Relaxed structures: In0.6875Al0.3125As0.5P0.5/In0.4375Al0.5625As on InP(001)

Each layer is strained to the substrate's lattice, and an alloy is one quasirandom cell.

A superlattice of the two layers (Al20As38In28P10), relaxed in r2SCAN:
96
Lattice="8.3226 0 0 0 8.3226 0 0 0 34.8194" pbc="T T T"
In 8.315 4.199 0.717
In 4.208 8.274 0.703
In 8.274 8.289 0.67
In 4.175 4.214 0.789
As 2.077 0 2.166
P 2.064 4.177 2.192
As 6.244 8.205 2.324
As 6.268 4.277 2.367
In 2.098 2.12 3.673
In 2.063 6.22 3.702
In 6.224 2.061 3.785
Al 6.277 6.263 3.809
P 8.259 6.335 5.125
As 4.232 6.23 5.214
As 0.046 1.99 5.258
As 4.113 2.096 5.342
In 0.01 4.245 6.588
Al 4.146 4.203 6.645
Al 0.062 8.232 6.551
Al 4.097 8.283 6.595
As 6.256 8.306 7.821
P 6.152 4.178 7.912
P 2.067 8.185 7.903
P 2.166 4.283 7.987
In 2.056 2.058 9.299
In 6.274 2.103 9.35
Al 2.09 6.249 9.344
In 6.228 6.222 9.396
P 0.119 6.225 10.707
P 4.038 6.247 10.719
P 0.013 2.097 10.821
As 4.155 2.077 10.85
In 0.012 8.287 12.218
In 0.06 4.197 12.274
In 4.106 4.251 12.293
In 4.155 8.232 12.281
P 2.085 4.185 13.808
As 6.242 4.288 13.81
As 6.256 8.191 13.82
As 2.072 8.309 13.805
In 6.203 2.079 15.238
In 2.127 2.125 15.278
In 2.065 6.209 15.335
Al 6.269 6.237 15.3
As 8.315 2.084 16.745
P 8.204 6.232 16.655
As 4.285 6.245 16.793
As 4.176 2.077 16.911
Al 4.198 4.195 18.191
In 8.265 4.225 18.207
Al 4.193 8.286 18.219
In 8.28 8.251 18.194
As 2.182 4.278 19.575
As 2.168 8.208 19.612
As 6.117 4.167 19.712
As 6.144 8.318 19.73
In 2.123 2.098 21.041
Al 2.127 6.225 21.048
Al 6.197 2.095 21.059
Al 6.191 6.229 21.063
As 8.322 6.144 22.332
As 8.216 2.178 22.442
As 4.157 6.241 22.47
As 4.268 2.079 22.568
Al 8.287 4.196 23.845
Al 4.185 4.19 23.855
Al 4.187 8.293 23.857
In 8.284 8.289 23.857
As 2.085 4.163 25.141
As 2.187 0.003 25.234
As 6.225 4.274 25.25
As 6.121 8.217 25.345
In 2.148 2.108 26.763
In 6.184 2.106 26.757
In 2.144 6.22 26.763
Al 6.191 6.222 26.759
As 8.22 6.243 28.106
As 0.003 2.079 28.219
As 4.281 6.223 28.322
As 4.168 2.095 28.437
Al 4.194 4.191 29.743
In 8.287 4.196 29.713
Al 4.198 8.29 29.722
In 8.283 8.287 29.72
As 2.171 4.27 31.123
As 2.18 8.214 31.12
As 6.138 0.002 31.245
As 6.147 4.161 31.233
In 2.124 2.082 32.58
Al 6.209 2.093 32.588
Al 2.113 6.24 32.566
Al 6.212 6.232 32.576
As 0.001 6.231 33.866
As 4.162 6.219 33.932
As 8.219 2.095 33.979
As 4.279 2.105 34.071
